Relaxed structures: R-3c RhF3(10-14) on F-43m GaAs(110)

2 cells of RhF3(10-14) on 3 of GaAs(110), with [20-2-1] along [1-1-2]; the film is strained by +1.1% and −3.6% in the plane and +0.2% along its normal. The learned potential PET-MAD placed the film on the substrate, for up to three pairs of terminations. DFT then relaxed up to 6 Å on each side of the interface, with the rest of the substrate held and the rest of the film rigid, and the same atoms of each slab alone.

The interface (36 As, 108 F, 36 Ga and 36 Rh atoms), relaxed in r2SCAN+rVV10:
216
Lattice="3.9949 5.6497 0 -7.9899 5.6497 0 0 0 60.48" pbc="T T F"
As -0.008 1.229 6.576
As -4.003 6.878 6.576
As -0.008 6.878 6.576
Ga -2.005 2.421 7.245
Ga -6 8.071 7.245
Ga -2.005 8.071 7.245
Ga -0.001 0.015 8.73
Ga -3.996 5.665 8.73
Ga -0.001 5.665 8.73
As -5.995 4.246 8.83
As -2 4.246 8.83
As 1.995 4.246 8.83
As -0.001 1.387 10.795
Ga -1.998 2.811 10.827
As -3.996 7.037 10.795
As -0.001 7.037 10.795
Ga -5.993 8.46 10.827
Ga -1.998 8.46 10.827
Ga 0 0 12.809
As -5.992 4.237 12.809
As -1.998 4.237 12.809
As 1.998 4.237 12.809
Ga -3.995 5.65 12.809
Ga 0 5.65 12.809
As 0 1.412 14.806
Ga -1.998 2.825 14.806
Ga 1.998 2.825 14.806
As -3.995 7.062 14.806
As 0 7.062 14.806
Ga -1.998 8.475 14.806
Ga 0 0 16.804
As -5.992 4.237 16.804
As -1.998 4.237 16.804
As 1.998 4.237 16.804
Ga -3.995 5.65 16.804
Ga 0 5.65 16.804
As 0 1.412 18.801
Ga -1.998 2.825 18.801
Ga 1.998 2.825 18.801
As -3.995 7.062 18.801
As 0 7.062 18.801
Ga -1.998 8.475 18.801
Ga 0 0 20.799
As -5.992 4.237 20.799
As -1.998 4.237 20.799
As 1.998 4.237 20.799
Ga -3.995 5.65 20.799
Ga 0 5.65 20.799
As 0 1.412 22.796
Ga -1.998 2.825 22.796
Ga 1.998 2.825 22.796
As -3.995 7.062 22.796
As 0 7.062 22.796
Ga -1.998 8.475 22.796
Ga 0.003 5.593 24.735
As -2.039 4.251 24.791
As 2.053 4.268 24.812
Ga -7.933 5.662 24.77
Ga -4.062 5.665 24.838
As -2.02 9.819 24.814
As -0.001 7.101 26.633
As 0.097 1.54 26.668
Ga -1.956 2.785 26.738
Ga -2.183 8.296 26.749
Ga -5.885 8.574 26.878
As -4.097 6.835 26.979
Ga -0.37 5.651 28.47
As -2.257 9.613 28.749
As -2.035 4.031 28.793
Ga -7.548 6.105 28.809
As 2.197 4.91 28.917
Ga -4.155 5.153 29.106
F -6.01 7.209 29.282
F -0.472 1.707 29.952
F -0.926 6.631 29.97
F -5.075 9.357 30.147
F -3.343 7.202 30.827
F -3.039 2.313 30.885
Rh -1.321 3.232 30.923
Rh 0.777 6.002 30.877
Rh -5.114 6.336 30.904
Rh -3.167 9.148 30.937
F 0.441 4.073 31.011
F -6.944 5.484 31.015
F -2.188 4.803 31.808
F 2.493 5.704 31.816
F -1.438 8.721 31.815
F -6.244 7.809 31.937
F -4.698 5.424 32.622
F -0.154 6.349 32.685
F -0.842 2.501 32.788
F -4.114 9.144 32.787
Rh 0.898 2.211 33.649
F -3.304 3.081 33.612
F 1.161 4.146 33.646
Rh -3.048 5.019 33.609
Rh 2.925 4.995 33.634
F -7.32 5.904 33.625
F -2.796 6.962 33.577
Rh -1.055 7.855 33.599
F -1.322 4.658 34.504
F 1.981 6.522 34.495
F -5.332 7.486 34.504
F -1.976 9.363 34.504
F 0.018 2.344 35.384
F -3.977 5.168 35.384
F -0.636 7.052 35.384
F -4.631 9.877 35.384
F -2.632 2.979 36.265
Rh -0.897 3.868 36.261
F 0.836 4.76 36.256
F -6.627 5.803 36.265
Rh -4.892 6.693 36.261
Rh 1.1 6.694 36.26
F -3.159 7.585 36.256
Rh -2.895 9.519 36.26
F -1.812 5.391 37.136
F 2.835 6.336 37.138
F -5.807 8.216 37.136
F -1.16 9.161 37.138
F -0.451 3.076 38.023
F -4.446 5.901 38.023
F 0.203 6.843 38.023
F -3.792 9.667 38.023
Rh 1.285 2.718 38.899
F -2.974 3.609 38.895
F 1.548 4.653 38.904
Rh -2.71 5.543 38.899
Rh 3.283 5.542 38.899
F -6.968 6.434 38.895
F -2.447 7.478 38.904
Rh -0.712 8.367 38.899
F -1.627 1.416 39.774
F -5.622 4.241 39.774
F -0.975 5.186 39.777
F -4.97 8.011 39.777
F 0.388 2.867 40.662
F -3.607 5.692 40.662
F -0.266 7.575 40.662
F -4.261 10.4 40.662
F -2.262 3.502 41.542
Rh -0.526 4.391 41.538
F 1.206 5.283 41.534
F -6.257 6.327 41.542
Rh -4.521 7.216 41.538
Rh 1.47 7.217 41.538
F -2.788 8.108 41.534
Rh -2.525 10.042 41.538
F -0.79 1.21 42.416
F -4.785 4.035 42.416
F -1.442 5.915 42.413
F -5.437 8.74 42.413
F -0.081 3.6 43.3
F -4.076 6.425 43.3
F 0.573 7.366 43.3
F -3.422 10.191 43.3
Rh -0.341 0.416 44.177
Rh -4.336 3.241 44.177
Rh 1.655 3.242 44.176
F -2.603 4.132 44.172
F 1.918 5.176 44.181
Rh -2.34 6.066 44.176
F -6.598 6.957 44.172
F -2.077 8.001 44.181
F -1.257 1.939 45.052
F -5.252 4.764 45.052
F -0.605 5.709 45.054
F -4.6 8.534 45.054
F 0.758 3.39 45.939
F -3.237 6.215 45.939
F 0.104 8.099 45.939
F -3.891 10.924 45.939
Rh -2.155 2.091 46.815
F -1.892 4.025 46.82
Rh -6.15 4.916 46.815
Rh -0.156 4.915 46.815
F 1.577 5.807 46.811
F -5.887 6.85 46.82
Rh -4.151 7.74 46.815
F -2.418 8.631 46.811
F -0.42 1.734 47.693
F -4.415 4.558 47.693
F -1.072 6.438 47.69
F -5.067 9.263 47.69
F -3.045 2.241 48.575
F 0.302 4.139 48.577
F -7.04 5.066 48.575
F -3.693 6.963 48.577
F -2.218 4.651 49.437
F -6.213 7.475 49.437
Rh 0.033 0.945 49.455
Rh -3.962 3.769 49.455
Rh 2.03 3.762 49.466
F 2.283 5.704 49.496
Rh -1.964 6.587 49.466
F -1.712 8.529 49.496
F -0.896 2.448 50.321
F -4.891 5.273 50.321
F -0.217 6.239 50.35
F -4.212 9.064 50.35
F 1.127 3.914 51.209
F -2.868 6.739 51.209
F -3.525 3.023 51.251
F -7.52 5.848 51.251
Rh -1.807 2.635 52.139
F -1.566 4.592 52.121
Rh -5.802 5.46 52.139
Rh 0.192 5.483 52.112
F -5.561 7.417 52.121
Rh -3.803 8.308 52.112
F 1.95 6.344 52.256
F -2.045 9.169 52.256
F -0.623 6.781 53.177
F -4.618 9.606 53.177
F -2.432 2.892 53.874
F -6.427 5.716 53.874

The strained slab of R-3c RhF3(10-14) alone (108 F and 36 Rh atoms), relaxed in r2SCAN+rVV10:
144
Lattice="3.9949 5.6497 0 -7.9899 5.6497 0 0 0 38.4" pbc="T T F"
F -5.568 6.463 6.857
F -0.818 6.302 7.609
F -0.553 1.924 7.653
F -4.886 9.315 7.7
F -3.025 2.438 8.595
F -3.55 7.056 8.593
Rh -1.264 3.304 8.709
F 0.493 4.183 8.675
F -7.064 5.293 8.688
Rh 0.719 6.127 8.693
Rh -5.295 6.155 8.668
Rh -3.334 9.005 8.7
F -2.224 4.878 9.571
F 2.492 5.835 9.608
F -6.162 7.655 9.564
F -1.516 8.657 9.567
F -0.147 6.316 10.421
F -0.84 2.563 10.45
F -4.836 5.453 10.517
F -4.129 9.138 10.46
Rh 0.92 2.183 11.319
F -3.322 3.094 11.309
F 1.178 4.125 11.306
Rh -3.087 5.042 11.329
Rh 2.924 5.016 11.325
F -2.822 6.979 11.312
Rh -1.066 7.851 11.307
F -7.32 5.897 11.351
F -1.333 4.653 12.196
F 1.997 6.528 12.203
F -5.343 7.503 12.215
F -1.991 9.353 12.207
F 0.02 2.343 13.089
F -3.976 5.168 13.089
F -0.635 7.052 13.089
F -4.63 9.876 13.089
F -2.631 2.978 13.97
Rh -0.895 3.868 13.965
F 0.838 4.759 13.961
F -6.626 5.803 13.97
Rh -4.89 6.692 13.965
Rh 1.101 6.694 13.964
F -3.157 7.584 13.961
Rh -2.894 9.518 13.964
F -1.811 5.391 14.84
F 2.836 6.336 14.842
F -5.806 8.216 14.84
F -1.159 9.161 14.842
F -0.45 3.076 15.727
F -4.444 5.901 15.727
F 0.204 6.842 15.727
F -3.79 9.667 15.727
Rh 1.286 2.718 16.603
F -2.972 3.609 16.599
F 1.549 4.652 16.608
Rh -2.709 5.543 16.603
Rh 3.285 5.542 16.604
F -6.967 6.434 16.599
F -2.445 7.477 16.608
Rh -0.71 8.367 16.604
F -1.626 1.415 17.479
F -5.621 4.24 17.479
F -0.974 5.185 17.481
F -4.969 8.01 17.481
F 0.39 2.867 18.366
F -3.605 5.691 18.366
F -0.264 7.575 18.366
F -4.259 10.4 18.366
F -2.26 3.502 19.247
Rh -0.525 4.391 19.242
F 1.208 5.283 19.238
F -6.255 6.327 19.247
Rh -4.52 7.216 19.242
Rh 1.471 7.217 19.242
F -2.787 8.108 19.238
Rh -2.524 10.042 19.242
F -0.789 1.21 20.12
F -4.784 4.035 20.12
F -1.441 5.914 20.117
F -5.436 8.739 20.117
F -0.079 3.599 21.005
F -4.074 6.424 21.005
F 0.575 7.366 21.005
F -3.42 10.19 21.005
Rh -0.34 0.415 21.881
Rh -4.335 3.24 21.881
Rh 1.656 3.241 21.881
F -2.602 4.132 21.877
F 1.92 5.176 21.886
Rh -2.339 6.066 21.881
F -6.597 6.957 21.877
F -2.075 8.001 21.886
F -1.256 1.939 22.756
F -5.251 4.764 22.756
F -0.604 5.709 22.759
F -4.599 8.534 22.759
F 0.76 3.39 23.643
F -3.235 6.215 23.643
F 0.106 8.098 23.643
F -3.889 10.923 23.643
Rh -2.154 2.091 24.519
F -1.89 4.025 24.524
Rh -6.149 4.915 24.519
Rh -0.155 4.914 24.52
F 1.578 5.806 24.516
F -5.885 6.85 24.524
Rh -4.15 7.739 24.52
F -2.417 8.631 24.516
F -0.419 1.733 25.397
F -4.413 4.558 25.397
F -1.071 6.438 25.395
F -5.066 9.263 25.395
F -3.044 2.241 26.279
F 0.303 4.138 26.281
F -7.039 5.066 26.279
F -3.692 6.963 26.281
F -2.216 4.65 27.142
F -6.211 7.475 27.142
Rh 0.034 0.944 27.159
Rh -3.961 3.769 27.159
Rh 2.032 3.762 27.17
F 2.284 5.704 27.2
Rh -1.963 6.587 27.17
F -1.711 8.529 27.2
F -0.894 2.448 28.026
F -4.889 5.272 28.026
F -0.216 6.238 28.055
F -4.211 9.063 28.055
F 1.129 3.914 28.913
F -2.866 6.739 28.913
F -3.524 3.022 28.956
F -7.519 5.847 28.956
Rh -1.805 2.635 29.844
F -1.564 4.592 29.826
Rh -5.8 5.46 29.844
Rh 0.193 5.483 29.816
F -5.559 7.417 29.826
Rh -3.802 8.307 29.816
F 1.951 6.344 29.961
F -2.044 9.169 29.961
F -0.622 6.781 30.881
F -4.616 9.606 30.881
F -2.431 2.891 31.579
F -6.426 5.716 31.579

The interface (36 As, 108 F, 36 Ga and 36 Rh atoms), relaxed in r2SCAN+rVV10:
216
Lattice="3.9949 5.6497 0 -7.9899 5.6497 0 0 0 60.48" pbc="T T F"
As -0.008 1.229 6.563
As -4.003 6.878 6.563
As -0.008 6.878 6.563
Ga -2.005 2.421 7.232
Ga -6 8.071 7.232
Ga -2.005 8.071 7.232
Ga -0.001 0.015 8.717
Ga -3.996 5.665 8.717
Ga -0.001 5.665 8.717
As -5.995 4.246 8.817
As -2 4.246 8.817
As 1.995 4.246 8.817
As -0.001 1.387 10.782
Ga -1.998 2.811 10.814
As -3.996 7.037 10.782
As -0.001 7.037 10.782
Ga -5.993 8.46 10.814
Ga -1.998 8.46 10.814
Ga 0 0 12.796
As -5.992 4.237 12.796
As -1.998 4.237 12.796
As 1.998 4.237 12.796
Ga -3.995 5.65 12.796
Ga 0 5.65 12.796
As 0 1.412 14.793
Ga -1.998 2.825 14.793
Ga 1.998 2.825 14.793
As -3.995 7.062 14.793
As 0 7.062 14.793
Ga -1.998 8.475 14.793
Ga 0 0 16.791
As -5.992 4.237 16.791
As -1.998 4.237 16.791
As 1.998 4.237 16.791
Ga -3.995 5.65 16.791
Ga 0 5.65 16.791
As 0 1.412 18.788
Ga -1.998 2.825 18.788
Ga 1.998 2.825 18.788
As -3.995 7.062 18.788
As 0 7.062 18.788
Ga -1.998 8.475 18.788
Ga 0 0 20.786
As -5.992 4.237 20.786
As -1.998 4.237 20.786
As 1.998 4.237 20.786
Ga -3.995 5.65 20.786
Ga 0 5.65 20.786
As 0 1.412 22.783
Ga -1.998 2.825 22.783
Ga 1.998 2.825 22.783
As -3.995 7.062 22.783
As 0 7.062 22.783
Ga -1.998 8.475 22.783
Ga -3.993 5.595 24.694
Ga -4.015 11.248 24.717
As -1.988 4.246 24.793
As 1.944 4.243 24.778
Ga -0.003 5.713 24.848
As -1.978 9.84 24.862
As -3.98 7.17 26.5
As -0.114 1.421 26.63
Ga 1.934 2.735 26.701
Ga -2.021 2.929 26.877
As 0.062 6.957 27.01
Ga -1.923 8.432 26.958
Ga -4.074 11.021 28.328
Ga -4.235 6 28.55
As 2.129 3.743 28.885
As -5.979 4.342 28.902
As -2.238 4.667 28.871
Ga 0.497 5.447 29.089
F -3.631 7.655 29.424
F -3.425 3.202 29.453
F 0.414 1.002 29.675
F 1.76 6.57 30.017
Rh -1.11 5.14 30.822
F -5.075 6.312 30.853
F -0.827 7.146 30.901
Rh -4.831 8.28 30.927
Rh -6.824 5.394 31.041
F -1.223 3.181 31.136
Rh -3.002 2.332 31.183
F -4.569 10.206 31.208
F -3.866 3.898 32.01
F 0.752 4.931 32.027
F -3.217 7.636 32.018
F 0.238 1.19 32.133
F -5.83 8.381 32.649
F -2.412 10.005 32.688
F -1.886 5.398 32.828
F 1.465 7.224 32.934
Rh 1.238 4.122 33.735
F -4.533 6.006 33.723
F -1.024 7.765 33.74
Rh -0.755 1.285 33.797
F -0.511 3.228 33.757
Rh -4.77 4.061 33.759
F 2.994 4.995 33.788
Rh -2.776 6.878 33.758
F -7.006 6.557 34.644
F -3.705 8.415 34.635
F -3.045 3.728 34.658
F 0.307 5.597 34.66
F -1.679 1.399 35.526
F 1.662 3.283 35.526
F -5.674 4.224 35.526
F -2.333 6.108 35.526
Rh -2.594 2.924 36.402
F -0.861 3.815 36.398
Rh -6.589 5.748 36.402
Rh -0.598 5.749 36.402
F -4.856 6.64 36.398
F -0.334 7.684 36.407
Rh -4.593 8.574 36.402
F -4.329 10.509 36.407
F 0.485 1.622 37.277
F -3.51 4.447 37.277
F 1.137 5.392 37.28
F -2.857 8.217 37.28
F -2.148 2.132 38.165
F -6.143 4.957 38.165
F -1.494 5.898 38.164
F -5.489 8.723 38.164
Rh -0.413 1.774 39.041
F -0.149 3.708 39.046
Rh -4.408 4.599 39.041
Rh 1.586 4.598 39.041
F 3.319 5.489 39.037
F -4.144 6.533 39.046
Rh -2.409 7.422 39.041
F -0.676 8.314 39.037
F -2.672 4.241 39.919
F 0.67 6.121 39.916
F -6.667 7.066 39.919
F -3.324 8.946 39.916
F -1.309 1.923 40.803
F 2.032 3.806 40.803
F -5.304 4.747 40.803
F -1.963 6.631 40.803
Rh -2.224 3.447 41.68
F -0.491 4.339 41.676
Rh -6.219 6.272 41.68
Rh -0.227 6.273 41.679
F -4.486 7.164 41.676
F 0.036 8.207 41.684
Rh -4.223 9.098 41.679
F -3.959 11.032 41.684
F 0.856 2.146 42.555
F -3.139 4.97 42.555
F 1.508 5.915 42.557
F -2.487 8.74 42.557
F -1.778 2.655 43.442
F -5.773 5.48 43.442
F -1.124 6.421 43.442
F -5.119 9.246 43.442
F -0.306 0.363 44.314
Rh -0.043 2.297 44.318
F -4.301 3.188 44.314
F 0.221 4.232 44.323
Rh -4.037 5.122 44.318
Rh 1.956 5.121 44.318
F -3.774 7.057 44.323
Rh -2.039 7.946 44.318
F -2.302 4.765 45.196
F 1.041 6.644 45.193
F -6.297 7.59 45.196
F -2.954 9.469 45.193
F -0.939 2.446 46.081
F 2.402 4.33 46.081
F -4.934 5.271 46.081
F -1.593 7.154 46.081
F -3.589 3.081 46.962
Rh -1.854 3.97 46.957
F -0.121 4.862 46.953
F -7.584 5.906 46.962
Rh -5.849 6.795 46.957
Rh 0.143 6.796 46.957
F -4.115 7.687 46.953
Rh -3.852 9.621 46.957
F 1.226 2.669 47.832
F -2.769 5.494 47.832
F 1.878 6.439 47.835
F -2.117 9.264 47.835
F -1.413 3.186 48.714
F -5.407 6.01 48.714
F -0.747 6.944 48.713
F -4.742 9.769 48.713
F 0.082 0.88 49.6
Rh 0.328 2.825 49.593
F -3.913 3.705 49.6
F 0.581 4.766 49.599
Rh -3.667 5.65 49.593
Rh 2.332 5.644 49.592
F -3.414 7.591 49.599
Rh -1.663 8.469 49.592
F -1.963 5.308 50.525
F 1.445 7.141 50.516
F -5.958 8.133 50.525
F -2.55 9.966 50.516
F -0.557 2.929 51.369
F 2.731 4.856 51.37
F -4.552 5.754 51.369
F -1.264 7.681 51.37
F -3.335 3.5 52.346
Rh -1.563 4.35 52.284
F 0.208 5.235 52.317
F -7.33 6.325 52.346
Rh -5.558 7.174 52.284
Rh 0.409 7.186 52.278
F -3.787 8.06 52.317
Rh -3.586 10.011 52.278
F -1.19 3.472 53.888
F -5.184 6.297 53.888
F -0.553 7.215 53.878
F -4.548 10.04 53.878

The strained slab of R-3c RhF3(10-14) alone (108 F and 36 Rh atoms), relaxed in r2SCAN+rVV10:
144
Lattice="3.9949 5.6497 0 -7.9899 5.6497 0 0 0 38.4" pbc="T T F"
F -7.185 6.21 6.983
F -3.908 8.043 7.011
F -3.453 3.397 7.095
F 1.682 6.628 7.687
Rh -2.979 2.449 8.629
F -1.204 3.313 8.571
Rh -6.888 5.37 8.624
F -5.115 6.205 8.63
F -0.742 7.217 8.625
Rh -4.841 8.15 8.628
F -4.631 10.096 8.561
Rh -0.955 5.263 8.67
F 0.135 1.132 9.538
F 0.793 4.767 9.496
F -3.182 7.744 9.542
F -3.864 4.008 9.572
F -1.886 5.416 10.416
F 1.475 7.199 10.386
F -5.862 8.223 10.4
F -2.51 10.103 10.412
Rh -0.797 1.235 11.295
F -0.545 3.179 11.286
Rh -4.785 4.112 11.308
Rh 1.204 4.061 11.292
F 2.95 4.946 11.294
F -4.533 6.053 11.315
Rh -2.785 6.932 11.309
F -1.036 7.815 11.3
F -3.039 3.728 12.18
F 0.271 5.589 12.171
F -7.043 6.552 12.183
F -3.71 8.441 12.187
F -1.694 1.408 13.062
F 1.647 3.292 13.062
F -5.689 4.233 13.062
F -2.348 6.117 13.062
Rh -2.609 2.933 13.938
F -0.876 3.825 13.934
Rh -6.604 5.758 13.938
Rh -0.613 5.759 13.938
F -4.871 6.649 13.934
F -0.349 7.693 13.943
Rh -4.608 8.584 13.938
F -4.344 10.518 13.943
F 0.47 1.631 14.814
F -3.525 4.456 14.814
F 1.122 5.401 14.816
F -2.873 8.226 14.816
F -2.163 2.141 15.701
F -6.158 4.966 15.701
F -1.509 5.907 15.701
F -5.504 8.732 15.701
Rh -0.428 1.783 16.577
F -0.164 3.718 16.582
Rh -4.423 4.608 16.577
Rh 1.571 4.607 16.577
F 3.304 5.499 16.573
F -4.159 6.543 16.582
Rh -2.424 7.432 16.577
F -0.691 8.324 16.573
F -2.688 4.251 17.455
F 0.655 6.13 17.452
F -6.683 7.075 17.455
F -3.34 8.955 17.452
F -1.324 1.932 18.34
F 2.017 3.816 18.34
F -5.319 4.757 18.34
F -1.978 6.64 18.34
Rh -2.239 3.456 19.216
F -0.506 4.348 19.212
Rh -6.234 6.281 19.216
Rh -0.243 6.282 19.215
F -4.501 7.173 19.212
F 0.021 8.217 19.22
Rh -4.238 9.107 19.215
F -3.974 11.041 19.22
F 0.84 2.155 20.091
F -3.155 4.98 20.091
F 1.492 5.925 20.094
F -2.503 8.75 20.094
F -1.793 2.665 20.978
F -5.788 5.49 20.978
F -1.139 6.431 20.978
F -5.134 9.256 20.978
F -0.321 0.372 21.85
Rh -0.058 2.307 21.854
F -4.316 3.197 21.85
F 0.206 4.241 21.859
Rh -4.053 5.131 21.854
Rh 1.941 5.13 21.855
F -3.789 7.066 21.859
Rh -2.054 7.955 21.855
F -2.317 4.774 22.732
F 1.025 6.654 22.73
F -6.312 7.599 22.732
F -2.97 9.479 22.73
F -0.954 2.455 23.617
F 2.387 4.339 23.617
F -4.949 5.28 23.617
F -1.608 7.164 23.617
F -3.604 3.09 24.498
Rh -1.869 3.98 24.493
F -0.136 4.872 24.489
F -7.599 5.915 24.498
Rh -5.864 6.804 24.493
Rh 0.127 6.806 24.493
F -4.131 7.696 24.489
Rh -3.868 9.63 24.493
F 1.211 2.678 25.368
F -2.784 5.503 25.368
F 1.863 6.448 25.371
F -2.132 9.273 25.371
F -0.762 6.953 26.249
F -4.757 9.778 26.249
F -1.428 3.195 26.25
F -5.423 6.02 26.25
F 0.067 0.89 27.136
Rh 0.313 2.834 27.129
F -3.928 3.715 27.136
F 0.566 4.775 27.136
Rh -3.682 5.659 27.129
Rh 2.317 5.653 27.129
F -3.429 7.6 27.136
Rh -1.678 8.478 27.129
F -1.978 5.317 28.061
F 1.43 7.151 28.052
F -5.973 8.142 28.061
F -2.565 9.976 28.052
F -0.572 2.938 28.905
F 2.716 4.865 28.906
F -4.567 5.763 28.905
F -1.279 7.69 28.906
Rh -1.578 4.359 29.82
Rh -5.573 7.184 29.82
Rh 0.394 7.196 29.814
Rh -3.601 10.021 29.814
F -3.35 3.509 29.882
F 0.193 5.244 29.853
F -7.345 6.334 29.882
F -3.802 8.069 29.853
F -1.205 3.482 31.424
F -5.2 6.306 31.424
F -0.569 7.224 31.414
F -4.564 10.049 31.414

The interface (36 As, 108 F, 36 Ga and 36 Rh atoms), relaxed in r2SCAN+rVV10:
216
Lattice="3.9949 5.6497 0 -7.9899 5.6497 0 0 0 60.48" pbc="T T F"
As -0.008 1.229 6.835
As -4.003 6.878 6.835
As -0.008 6.878 6.835
Ga -2.005 2.421 7.504
Ga -6 8.071 7.504
Ga -2.005 8.071 7.504
Ga -0.001 0.015 8.989
Ga -3.996 5.665 8.989
Ga -0.001 5.665 8.989
As -5.995 4.246 9.089
As -2 4.246 9.089
As 1.995 4.246 9.089
As -0.001 1.387 11.054
Ga -1.998 2.811 11.086
As -3.996 7.037 11.054
As -0.001 7.037 11.054
Ga -5.993 8.46 11.086
Ga -1.998 8.46 11.086
Ga 0 0 13.068
As -5.992 4.237 13.068
As -1.998 4.237 13.068
As 1.998 4.237 13.068
Ga -3.995 5.65 13.068
Ga 0 5.65 13.068
As 0 1.412 15.065
Ga -1.998 2.825 15.065
Ga 1.998 2.825 15.065
As -3.995 7.062 15.065
As 0 7.062 15.065
Ga -1.998 8.475 15.065
Ga 0 0 17.063
As -5.992 4.237 17.063
As -1.998 4.237 17.063
As 1.998 4.237 17.063
Ga -3.995 5.65 17.063
Ga 0 5.65 17.063
As 0 1.412 19.06
Ga -1.998 2.825 19.06
Ga 1.998 2.825 19.06
As -3.995 7.062 19.06
As 0 7.062 19.06
Ga -1.998 8.475 19.06
Ga 0 0 21.058
As -5.992 4.237 21.058
As -1.998 4.237 21.058
As 1.998 4.237 21.058
Ga -3.995 5.65 21.058
Ga 0 5.65 21.058
As 0 1.412 23.055
Ga -1.998 2.825 23.055
Ga 1.998 2.825 23.055
As -3.995 7.062 23.055
As 0 7.062 23.055
Ga -1.998 8.475 23.055
As -1.994 4.247 25.042
Ga -3.959 5.668 25.048
Ga -3.923 11.226 24.955
As -5.918 4.193 25.135
As 2.032 4.245 25.063
Ga 0.009 5.66 25.061
As 0.059 1.531 26.734
Ga -1.997 2.747 26.96
As -3.866 7.09 27.037
Ga -5.864 8.44 27.04
As 0.008 7.008 27.11
Ga -1.945 8.561 27.303
Ga -0.109 0.143 28.622
Ga 0.2 5.341 28.926
Ga -3.769 5.51 28.888
As -1.866 3.996 29.035
As 2.232 4.08 29.08
As -6.024 4.685 29.119
F 0.157 1.544 29.919
F -3.216 8.573 30.242
F 0.936 6.504 30.269
F -3.424 5.505 30.766
F -5.118 7.102 30.9
Rh -6.745 6.041 31.201
F -0.318 8.649 31.184
Rh -4.863 9.041 31.216
Rh -2.52 3.848 31.367
F 3.471 5.276 31.5
Rh -0.639 6.735 31.468
F -0.814 4.775 31.602
F -1.617 2.221 32.137
F 1.483 3.944 32.231
F -5.729 4.775 32.303
F -2.375 6.884 32.345
F 0.848 1.551 32.952
F 0.421 6.418 33.148
F -3.861 8.983 33.064
F -3.086 4.361 33.272
Rh -0.792 1.978 33.97
F -0.556 3.922 34.031
Rh 1.18 4.809 34.007
F 2.932 5.685 34.006
F -4.603 6.713 33.994
Rh -4.837 4.769 34.056
Rh -2.868 7.622 34.054
F -1.107 8.484 34.05
F -2.521 2.335 34.916
F 2.064 3.283 34.905
F -6.591 5.168 34.894
F -1.887 6.119 34.907
F 0.066 1.827 35.785
F -3.929 4.652 35.785
F 0.728 5.605 35.785
F -3.267 8.43 35.785
Rh -3.013 3.135 36.66
F -1.277 4.028 36.657
F 3.241 5.067 36.666
Rh -7.008 5.96 36.66
Rh -1.014 5.959 36.661
F -5.272 6.853 36.657
F -0.754 7.891 36.666
Rh -5.009 8.784 36.661
F -2.098 1.618 37.539
F 1.239 3.49 37.536
F -6.093 4.443 37.539
F -2.756 6.314 37.536
F 0.543 1.106 38.423
F -3.452 3.931 38.423
F -0.119 5.803 38.423
F -4.114 8.627 38.423
Rh -1.199 1.46 39.3
F -0.939 3.392 39.304
Rh -5.194 4.285 39.3
Rh 0.797 4.286 39.299
F 2.533 5.179 39.295
F -4.934 6.217 39.304
Rh -3.198 7.111 39.299
F -1.462 8.003 39.295
F 1.712 2.769 40.177
F -2.283 5.594 40.177
F 1.054 7.465 40.175
F -2.941 10.29 40.175
F -0.304 1.304 41.062
F -4.299 4.128 41.062
F 0.358 5.081 41.062
F -3.637 7.906 41.062
Rh -3.383 2.612 41.938
F -1.647 3.504 41.934
F 2.871 4.543 41.943
Rh -7.378 5.436 41.938
Rh -1.384 5.436 41.938
F -5.642 6.329 41.934
F -1.124 7.368 41.943
Rh -5.379 8.26 41.938
F 0.869 2.966 42.813
F -3.126 5.791 42.813
F 1.527 6.745 42.816
F -2.468 9.569 42.816
F 0.173 0.582 43.701
F -3.822 3.407 43.701
F -0.489 5.279 43.701
F -4.484 8.104 43.701
F -1.309 2.869 44.582
Rh 0.427 3.762 44.577
F 2.163 4.655 44.573
F -5.304 5.694 44.582
Rh -3.568 6.587 44.577
Rh 2.426 6.586 44.577
F -1.832 7.48 44.573
Rh -1.569 9.411 44.577
F 1.342 2.245 45.455
F -2.653 5.07 45.455
F 0.684 6.942 45.452
F -3.311 9.767 45.452
F -0.674 0.78 46.34
F -4.669 3.605 46.34
F -0.012 4.558 46.339
F -4.007 7.383 46.339
F -2.017 2.981 47.212
F 2.501 4.02 47.22
Rh -1.754 4.912 47.216
F -6.012 5.806 47.212
F -1.494 6.845 47.22
Rh -5.749 7.737 47.216
Rh 0.242 7.738 47.215
Rh -3.753 10.563 47.215
F 0.499 2.443 48.091
F -3.496 5.268 48.091
F 1.157 6.221 48.093
F -2.838 9.046 48.093
F -0.856 4.746 48.974
F 3.784 5.706 48.972
F -4.851 7.571 48.974
F -0.211 8.531 48.972
F -1.677 2.37 49.88
Rh 0.078 3.244 49.869
F 1.816 4.138 49.876
F -5.671 5.195 49.88
Rh -3.917 6.068 49.869
Rh 2.055 6.084 49.869
F -2.179 6.963 49.876
Rh -1.94 8.909 49.869
F 1.013 1.729 50.765
F -2.982 4.553 50.765
F 0.313 6.459 50.762
F -3.682 9.284 50.762
F -0.351 4.054 51.599
F 2.964 5.939 51.598
F -4.346 6.879 51.599
F -1.031 8.764 51.598
Rh -2.126 4.363 52.524
Rh -6.121 7.188 52.524
Rh -0.141 7.199 52.525
Rh -4.136 10.024 52.525
F -2.359 2.418 52.606
F 2.099 3.504 52.635
F -6.354 5.243 52.606
F -1.896 6.329 52.635
F 0.374 1.697 53.651
F -3.621 4.522 53.651
F 0.523 5.859 53.659
F -3.472 8.684 53.659
